Relaxed crystal structures

LiBePO4 (Pc), relaxed in r2SCAN:
{"group": "Pn", "cell": {"a": 6.146, "b": 4.786, "c": 4.656, "beta": 90.37}, "sites": [["P", "2a", 0, 0.8155, 0], ["Be", "2a", 0.25, 0.3138, -0.0019], ["Li", "2a", 0.4991, 0.8081, -0.0101], ["O", "2a", 0.2013, 0.6384, 0.9259], ["O", "2a", 0.7945, 0.7164, 0.8409], ["O", "2a", 0.0438, 0.1201, 0.9092], ["O", "2a", 0.459, 0.1956, 0.8254]]}

LiBCO4 (I-4), relaxed in r2SCAN:
{"group": "I-4", "cell": {"a": 4.138, "c": 6.171}, "sites": [["Li", "2d", 0, 0.5, 0.75], ["B", "2c", 0, 0.5, 0.25], ["C", "2a", 0, 0, 0], ["O", "8g", 0.1515, 0.238, 0.1227]]}
